Relaxed structures from a DFT study of interstitial H in a stack of amorphous HfO2 and amorphous SiO2 between TiN(001) electrodes with 1.7 more O per nm²

They can include metastable forms and reference structures, such as a clean host or a free molecule. Learned potentials proposed many of the starting structures, and made any amorphous part.

A periodic cell (HHf35N65O122Si24Ti65), relaxed in r2SCAN:
312
Lattice="10.79 0 0 0 10.79 0 -0.2897 2.055 31.5144" pbc="T T T"
N 6.382 0.285 0.049
N 3.929 1.938 0.05
N 5.531 4.412 0.021
N 0.562 7.718 0.009
N 8.855 9.404 0.049
N 2.237 10.216 0.032
N 8.053 2.732 0.105
Ti 3.482 4.009 0.143
N 9.696 5.271 0.076
Ti 0.999 5.688 0.138
Ti 5.113 6.486 0.147
N 7.183 6.876 0.072
Ti 2.641 8.135 0.144
N 4.684 8.544 0.062
Ti 4.308 10.623 0.084
Ti 5.956 2.323 0.167
Ti 6.411 0.257 2.148
N 8.471 0.681 2.107
Ti 10.542 1.087 2.081
N 1.806 1.507 2.08
Ti 3.857 1.899 2.133
N 5.975 2.331 2.129
Ti 8.107 2.738 2.117
N 10.123 3.169 2.086
Ti 1.367 3.532 2.13
N 3.471 3.995 2.117
N 7.627 4.818 2.106
Ti 9.661 5.245 2.123
N 0.971 5.661 2.105
Ti 3.05 6.074 2.125
N 5.139 6.492 2.121
Ti 7.242 6.919 2.125
N 9.278 7.326 2.095
Ti 0.51 7.769 2.14
N 2.63 8.158 2.116
N 6.805 8.981 2.102
Ti 8.869 9.404 2.121
N 0.147 9.819 2.079
Ti 2.201 10.266 2.107
N 4.306 10.639 2.123
Ti 5.592 4.416 2.163
Ti 4.74 8.585 2.156
N 10.533 1.1 4.238
Ti 5.97 2.325 4.221
N 8.043 2.751 4.248
N 1.392 3.58 4.226
Ti 3.46 3.997 4.216
N 5.551 4.411 4.239
N 9.696 5.241 4.225
Ti 0.99 5.67 4.205
N 3.058 6.075 4.248
Ti 5.13 6.488 4.213
N 7.214 6.898 4.248
N 0.568 7.743 4.227
Ti 2.644 8.156 4.23
N 4.726 8.565 4.241
Ti 4.296 10.647 4.235
N 6.386 11.049 4.249
Ti 8.461 0.689 4.304
Ti 1.812 1.506 4.287
N 3.879 1.926 4.255
Ti 10.108 3.168 4.28
Ti 7.634 4.816 4.27
Ti 9.281 7.308 4.276
Ti 6.8 8.986 4.254
N 8.874 9.395 4.251
Ti 0.161 9.819 4.264
N 2.225 10.235 4.254
N 5.959 2.333 6.341
Ti 1.381 3.591 6.332
N 3.461 4.005 6.321
Ti 5.537 4.418 6.31
Ti 9.7 5.251 6.312
N 0.982 5.667 6.342
N 5.142 6.49 6.325
Ti 0.574 7.744 6.321
N 2.657 8.156 6.337
Ti 4.743 8.557 6.316
Ti 8.888 9.382 6.335
Ti 6.394 11.037 6.349
N 8.457 0.673 6.383
Ti 10.531 1.082 6.374
N 1.804 1.515 6.376
Ti 3.882 1.948 6.407
Ti 8.017 2.748 6.394
N 10.1 3.166 6.386
N 7.622 4.822 6.366
Ti 3.078 6.069 6.387
Ti 7.199 6.899 6.395
N 9.292 7.312 6.38
N 6.809 8.98 6.407
N 0.154 9.809 6.373
Ti 2.213 10.229 6.414
N 4.305 10.64 6.366
Ti 8.419 0.73 8.43
Ti 1.748 1.576 8.434
Ti 5.928 2.331 8.426
Ti 10.115 3.236 8.432
N 1.363 3.62 8.447
Ti 3.445 4.021 8.374
N 5.521 4.418 8.367
N 9.707 5.224 8.425
Ti 0.95 5.688 8.432
Ti 5.166 6.486 8.399
Ti 9.369 7.194 8.439
N 0.587 7.736 8.425
Ti 2.699 8.156 8.413
N 4.758 8.575 8.419
Ti 0.255 9.765 8.435
Ti 4.332 10.595 8.38
N 3.852 1.926 8.535
Ti 7.602 4.762 8.452
N 3.075 6.075 8.527
N 7.233 6.894 8.539
Ti 6.705 9.037 8.499
N 8.914 9.394 8.489
N 6.361 11.053 8.468
N 10.532 1.102 8.553
N 8.016 2.746 8.616
N 2.273 10.234 8.71
H 8.847 9.281 9.503
O 2.902 8.07 10.449
O 5.832 2.48 10.478
O 7.581 4.771 10.503
O 5.197 6.456 10.533
O 9.245 7.123 10.525
O 0.197 9.888 10.474
O 8.512 11.464 10.487
O 1.664 1.91 10.597
O 3.128 4.021 10.569
O 1.018 5.806 10.568
O 7.184 8.919 10.599
Hf 3.853 2.096 10.687
O 10.085 3.042 10.689
Hf 3.265 6.109 10.684
Hf 7.185 6.799 10.716
Hf 7.772 2.77 10.928
Hf 10.587 0.997 11.084
Hf 2.154 9.789 11.054
O 3.956 10.841 11.231
Hf 1.024 3.937 11.39
Hf 10.485 7.067 12.03
Hf 7.899 10.158 12.064
O 1.381 8.188 12.398
O 6.806 1.152 12.487
O 1.303 11.098 12.503
O 10.489 5.047 12.624
O 2.639 5.514 12.628
O 9.421 1.09 12.719
O 3.855 2.157 12.743
O 9.371 8.811 12.744
O 7.978 3.48 12.848
O 7.151 6.671 12.837
O 6.096 9.518 12.937
O 5.096 4.475 13.156
Hf 4.914 11.202 13.205
O 1.392 3.155 13.447
Hf 6.85 4.849 13.81
Hf 2.312 7.173 13.848
O 4.162 7.722 13.857
Hf 3.388 3.92 13.969
Hf 8.048 1.764 14.1
O 10.501 6.982 14.186
Hf 6.127 7.92 14.18
Hf 1.825 1.068 14.302
O 3.339 10.385 14.276
O 8.211 10.409 14.403
Hf 10.647 4.739 14.615
Hf 9.817 8.987 14.756
O 5.947 11.643 14.948
O 1.8 5.489 15.039
O 0.199 10.734 15.003
O 3.513 2.099 15.093
O 9.675 2.947 15.052
O 6.772 3.248 15.177
O 6.064 6.171 15.224
O 1.732 8.389 15.394
O 8.555 5.204 15.479
O 8.003 8.124 15.469
O 4.208 4.268 15.822
O 5.525 9.097 15.786
Hf 3.534 9.221 16.096
O 8.191 1.466 16.237
O 1.267 2.026 16.223
Hf 5.109 2.304 16.27
Hf 7.129 10.332 16.27
O 3.481 7.055 16.523
Hf 10.248 1.126 16.561
O -0.047 5.326 16.745
O 10.319 7.908 16.698
Hf 8.215 3.521 16.765
Hf 1.404 6.822 16.818
Hf 5.007 5.744 16.868
Hf 8.627 6.729 16.902
O 9.18 10.113 16.941
O 3.133 10.884 16.965
O 6.228 3.916 17.522
O 6.089 11.615 17.538
O 9.87 2.79 17.733
O 6.725 6.791 17.701
Hf 2.239 1.59 17.985
O 4.093 2.564 18.113
O 0.503 11.077 18.121
O 1.474 8.469 18.193
O 6.986 9.363 18.162
O 8.669 4.985 18.262
Hf 10.307 9.228 18.404
O 4.138 9 18.538
Hf 0.065 4.311 18.595
O 1.609 5.794 18.625
O 4.473 6.236 18.767
O 9.134 7.476 18.985
O 1.488 3.119 19.074
Hf 5.743 7.956 19.068
O 7.533 2.139 19.209
Hf 5.815 3.089 19.321
Hf 7.029 11.009 19.347
Hf 2.523 9.187 19.724
O 9.002 10.343 19.924
O 2.72 11.332 19.876
Hf 2.946 5.742 20.111
Hf 8.412 5.943 20.125
O 5.32 12.022 20.148
O 0.45 9.31 20.387
O 10.157 4.796 20.546
O 7.036 4.337 20.56
O 4.579 4.497 20.63
O 6.308 6.692 20.631
O 6.3 9.397 20.62
O 3.059 7.592 20.708
Si 3.913 11.714 20.9
Si 10.011 10.04 21.187
Si 5.881 5.25 21.285
O 1.727 5.124 21.57
O 4.129 10.264 21.638
O 3.731 2.152 21.933
O 10.569 11.332 21.943
Si 0.294 4.542 21.954
O 8.414 6.244 22.044
Si 5.677 9.827 22.046
O 0.372 2.973 22.295
O 9.292 9.075 22.275
O 6.521 11.139 22.515
O 5.75 5.206 22.876
Si 0.438 1.548 23.013
O 5.638 8.744 23.228
O 10.371 5.193 23.254
O 1.97 11.899 23.344
Si 3.36 1.901 23.521
O 6.562 2.802 23.503
Si 8.929 5.895 23.523
O 0.647 8.478 23.61
Si 9.819 8.656 23.766
Si 6.222 12.049 23.849
O 3.19 9.208 24.033
Si 6.41 4.319 24.083
O 4.619 11.863 24.133
O 7.877 4.956 24.339
O 9.129 7.301 24.289
O 10.489 12.215 24.442
O 3.187 3.202 24.455
Si 4.617 8.572 24.474
Si 1.759 8.894 24.718
O 4.337 7.013 24.794
O 9.54 9.818 24.845
O 7.091 11.487 25.046
O 5.409 4.27 25.359
O 1.242 10.22 25.462
Si -0.223 10.925 25.451
Si 3.858 3.926 25.766
O 1.963 7.667 25.761
O 5.143 9.203 25.869
Si 3.298 6.797 26.047
O 2.976 5.243 26.069
Si 7.164 11.586 26.672
O 10.252 11.359 26.939
O 7.876 2.214 26.961
O 7.872 10.211 27.149
O 3.767 3.127 27.152
O 5.63 11.734 27.188
O 4.01 7.379 27.391
Si 4.924 8.732 27.435
O 8.211 4.813 27.592
O 8.674 7.502 27.613
O 1.703 12.447 27.635
O 10.185 3.019 27.825
Si 8.584 3.271 27.978
Si 0.123 12.373 28.026
Si 7.912 8.887 28.113
O 6.323 8.475 28.155
O 4.167 9.9 28.288
Si 2.833 2.556 28.367
Si 8.535 6.127 28.529
Si 5.002 11.283 28.612
O 3.931 12.399 29.206
O 2.094 3.527 29.398
O 9.799 5.644 29.443
O 8.092 2.912 29.471
O 8.673 9.294 29.473
O -0.089 11.806 29.497
O 7.338 6.502 29.559
O 6.239 11.062 29.582
Ti 8.146 2.766 31.291
Ti 1.609 3.577 31.271
Ti 9.888 5.266 31.269
Ti 8.952 9.35 31.287
Ti -0.132 11.846 31.342
Ti 7.287 6.844 31.37
Ti 6.5 11.059 31.441
N 10.268 3.184 31.508
N 1.131 5.639 31.502
N 2.765 8.129 31.49

A periodic cell (HHf35N65O122Si24Ti65), relaxed in r2SCAN:
312
Lattice="10.79 0 0 0 10.79 0 -0.2897 2.055 31.5144" pbc="T T T"
N 10.56 1.121 -0.002
N 5.534 4.403 0.03
N 0.565 7.709 0.014
N 8.859 9.396 0.04
N 2.242 10.209 0.04
N 6.382 0.278 0.053
N 3.93 1.929 0.057
N 8.055 2.727 0.11
N 9.697 5.26 0.08
Ti 1 5.678 0.144
N 7.183 6.866 0.074
N 4.683 8.535 0.065
Ti 4.31 10.615 0.088
Ti 5.958 2.316 0.174
Ti 3.484 4 0.152
Ti 5.115 6.477 0.153
Ti 2.644 8.128 0.15
Ti 6.41 0.248 2.148
N 8.471 0.673 2.107
Ti 10.546 1.081 2.081
N 1.81 1.499 2.089
Ti 3.861 1.891 2.14
N 5.976 2.324 2.141
Ti 8.105 2.733 2.125
N 10.125 3.16 2.093
Ti 1.369 3.523 2.135
N 3.474 3.987 2.127
N 7.629 4.81 2.112
Ti 9.664 5.234 2.13
N 0.975 5.651 2.113
Ti 3.051 6.064 2.133
N 5.139 6.483 2.128
Ti 7.243 6.906 2.127
N 9.281 7.317 2.095
Ti 0.516 7.759 2.143
N 2.631 8.149 2.123
N 6.807 8.971 2.101
Ti 8.871 9.396 2.118
N 0.149 9.811 2.079
Ti 2.204 10.256 2.117
N 4.309 10.631 2.128
Ti 5.595 4.408 2.171
Ti 4.741 8.576 2.162
N 10.535 1.089 4.241
Ti 5.97 2.315 4.234
N 1.392 3.571 4.234
Ti 3.465 3.989 4.229
N 5.555 4.404 4.25
N 9.696 5.234 4.233
Ti 0.991 5.658 4.213
Ti 5.128 6.482 4.223
N 0.568 7.735 4.231
Ti 2.64 8.143 4.236
Ti 6.812 8.981 4.242
N 8.875 9.388 4.227
Ti 4.306 10.637 4.249
Ti 8.458 0.673 4.3
Ti 1.819 1.499 4.294
N 3.882 1.914 4.267
N 8.046 2.741 4.256
Ti 10.112 3.15 4.287
Ti 7.634 4.811 4.278
N 3.059 6.067 4.257
N 7.217 6.893 4.252
Ti 9.286 7.31 4.269
N 4.73 8.558 4.252
Ti 0.155 9.813 4.261
N 2.227 10.224 4.266
N 6.391 11.038 4.255
N 5.961 2.322 6.35
Ti 1.37 3.582 6.344
N 3.462 3.995 6.332
Ti 5.553 4.41 6.329
Ti 9.691 5.242 6.322
N 5.143 6.48 6.333
Ti 0.575 7.74 6.327
N 2.656 8.146 6.347
Ti 4.744 8.549 6.334
Ti 8.889 9.375 6.334
N 8.459 0.665 6.381
Ti 10.537 1.071 6.381
N 1.805 1.503 6.377
Ti 3.875 1.924 6.43
Ti 8.035 2.75 6.398
N 10.105 3.157 6.387
N 7.624 4.814 6.372
N 0.981 5.66 6.352
Ti 3.081 6.073 6.403
Ti 7.199 6.887 6.4
N 9.292 7.307 6.38
N 6.812 8.969 6.394
N 0.159 9.802 6.381
Ti 2.228 10.213 6.423
N 4.311 10.626 6.379
Ti 6.389 11.025 6.367
Ti 8.429 0.628 8.44
Ti 1.75 1.55 8.421
Ti 5.952 2.314 8.389
Ti 10.116 3.209 8.425
Ti 3.432 4.008 8.376
N 5.529 4.402 8.387
Ti 7.636 4.768 8.444
N 9.701 5.226 8.419
Ti 0.922 5.681 8.435
Ti 5.166 6.493 8.403
N 0.581 7.733 8.441
Ti 2.668 8.143 8.421
N 4.771 8.561 8.414
N 8.895 9.373 8.417
Ti 4.375 10.559 8.394
N 1.357 3.608 8.456
N 3.07 6.07 8.532
N 7.233 6.882 8.549
Ti 9.345 7.298 8.46
Ti 6.838 9.031 8.525
Ti 0.126 9.74 8.46
N 6.371 11.043 8.518
N 10.533 1.084 8.577
N 3.864 1.907 8.553
N 8.023 2.727 8.627
N 2.269 10.217 8.734
H 5.69 3.732 10.44
O 7.598 4.738 10.52
O 9.237 7.099 10.544
O 2.927 8.056 10.461
O 0.189 9.86 10.497
O 8.528 11.453 10.487
O 1.65 1.926 10.611
O 5.788 2.767 10.569
O 3.132 4.008 10.584
O 1.009 5.806 10.58
O 5.201 6.388 10.551
O 7.143 8.889 10.626
Hf 3.727 2.038 10.682
O 10.075 3.043 10.705
Hf 3.258 6.098 10.675
Hf 7.187 6.787 10.714
Hf 7.94 2.755 10.976
Hf 2.155 9.757 11.032
Hf 10.605 0.967 11.08
O 3.96 10.825 11.236
Hf 1.026 3.958 11.418
Hf 10.472 7.069 12.04
Hf 7.896 10.137 12.023
O 6.804 1.173 12.424
O 1.377 8.17 12.4
O 1.31 11.091 12.492
O 10.486 5.044 12.641
O 2.622 5.494 12.633
O 9.409 1.171 12.689
O 3.856 2.151 12.734
O 9.373 8.829 12.742
O 7.153 6.674 12.847
O 7.996 3.503 12.875
O 6.106 9.536 12.949
O 5.102 4.471 13.148
Hf 4.918 11.208 13.205
O 1.403 3.14 13.445
Hf 6.845 4.862 13.824
Hf 2.315 7.167 13.848
O 4.165 7.709 13.827
Hf 3.391 3.914 13.958
Hf 8.028 1.77 14.103
O 10.457 6.984 14.196
Hf 6.119 7.926 14.172
Hf 1.825 1.071 14.293
O 3.345 10.389 14.275
O 8.228 10.435 14.391
Hf 10.618 4.756 14.637
Hf 9.814 8.999 14.756
O 5.97 11.66 14.924
O 1.772 5.502 15.046
O 0.199 10.749 14.993
O 3.522 2.095 15.084
O 9.663 2.948 15.067
O 6.764 3.254 15.186
O 6.057 6.183 15.229
O 1.723 8.397 15.38
O 8.541 5.207 15.495
O 7.991 8.15 15.475
O 4.195 4.277 15.814
O 5.51 9.109 15.775
Hf 3.522 9.235 16.101
O 8.181 1.47 16.246
O 1.267 2.043 16.214
Hf 5.105 2.309 16.268
Hf 7.131 10.329 16.255
Hf 10.244 1.145 16.548
O 3.47 7.066 16.509
O 10.312 7.922 16.699
Hf 8.198 3.516 16.791
O -0.066 5.348 16.758
Hf 1.392 6.837 16.814
Hf 4.993 5.753 16.865
Hf 8.619 6.74 16.907
O 9.183 10.126 16.928
O 3.121 10.9 16.965
O 6.207 3.939 17.52
O 6.067 11.604 17.515
O 9.873 2.802 17.738
O 6.715 6.802 17.7
Hf 2.227 1.608 17.982
O 4.088 2.578 18.11
O 0.497 11.097 18.114
O 1.474 8.494 18.181
O 6.99 9.373 18.155
O 8.657 4.995 18.272
Hf 10.304 9.247 18.398
O 4.135 9.015 18.526
Hf 0.057 4.328 18.602
O 1.597 5.818 18.627
O 4.462 6.253 18.761
O 9.129 7.489 18.985
O 1.491 3.144 19.072
Hf 5.739 7.971 19.064
O 7.516 2.167 19.151
Hf 5.795 3.117 19.319
Hf 7.023 11.029 19.325
Hf 2.521 9.21 19.716
O 8.997 10.369 19.915
O 2.721 11.352 19.872
Hf 2.936 5.764 20.112
Hf 8.404 5.959 20.129
O 5.323 12.042 20.141
O 0.446 9.334 20.377
O 7.026 4.349 20.562
O 4.568 4.519 20.631
O 10.148 4.812 20.551
O 6.298 6.707 20.631
O 6.299 9.418 20.608
O 3.056 7.616 20.701
Si 3.916 11.731 20.896
Si 10.006 10.063 21.18
Si 5.873 5.265 21.29
O 1.717 5.149 21.57
O 4.131 10.28 21.629
O 3.739 2.167 21.931
O 10.564 11.353 21.939
Si 0.287 4.562 21.959
O 8.402 6.256 22.048
Si 5.679 9.842 22.039
O 0.368 2.992 22.296
O 9.289 9.092 22.265
O 6.519 11.153 22.513
O 5.745 5.214 22.88
Si 0.437 1.565 23.011
O 5.635 8.754 23.216
O 10.364 5.212 23.257
O 1.971 11.915 23.331
Si 3.362 1.913 23.519
O 6.563 2.812 23.511
Si 8.92 5.912 23.527
O 0.642 8.488 23.6
Si 9.815 8.674 23.757
Si 6.223 12.058 23.852
O 3.188 9.215 24.021
Si 6.406 4.329 24.088
O 4.618 11.872 24.131
O 7.871 4.972 24.344
O 9.12 7.322 24.284
O 10.493 12.232 24.442
O 3.188 3.212 24.454
Si 4.615 8.579 24.465
Si 1.758 8.902 24.707
O 4.332 7.019 24.782
O 9.541 9.838 24.833
O 7.09 11.49 25.046
O 5.406 4.281 25.363
O 1.243 10.231 25.449
Si -0.22 10.939 25.446
O 1.959 7.675 25.749
Si 3.855 3.933 25.77
O 5.142 9.208 25.859
Si 3.294 6.804 26.038
O 2.971 5.25 26.065
Si 7.168 11.585 26.674
O 10.257 11.363 26.937
O 7.883 2.211 26.961
O 7.876 10.208 27.147
O 3.764 3.135 27.155
O 5.635 11.736 27.19
O 4.007 7.386 27.38
Si 4.924 8.736 27.427
O 8.213 4.809 27.593
O 8.675 7.498 27.613
O 1.708 12.448 27.634
O 10.188 3.018 27.832
Si 8.587 3.268 27.983
Si 0.128 12.373 28.029
O 6.323 8.472 28.145
Si 7.913 8.883 28.113
O 4.168 9.902 28.281
Si 2.835 2.556 28.371
Si 8.536 6.123 28.532
Si 5.006 11.282 28.614
O 3.935 12.399 29.206
O 2.095 3.522 29.405
O 9.8 5.639 29.444
O 8.093 2.907 29.474
O 8.671 9.287 29.475
O -0.08 11.799 29.497
O 7.338 6.499 29.561
O 6.24 11.055 29.585
Ti 8.147 2.756 31.296
Ti 1.612 3.567 31.279
Ti 9.888 5.261 31.27
Ti 8.952 9.343 31.291
Ti -0.134 11.836 31.344
Ti 7.29 6.835 31.373
Ti 6.502 11.051 31.449
N 1.131 5.631 31.51
N 2.768 8.12 31.498
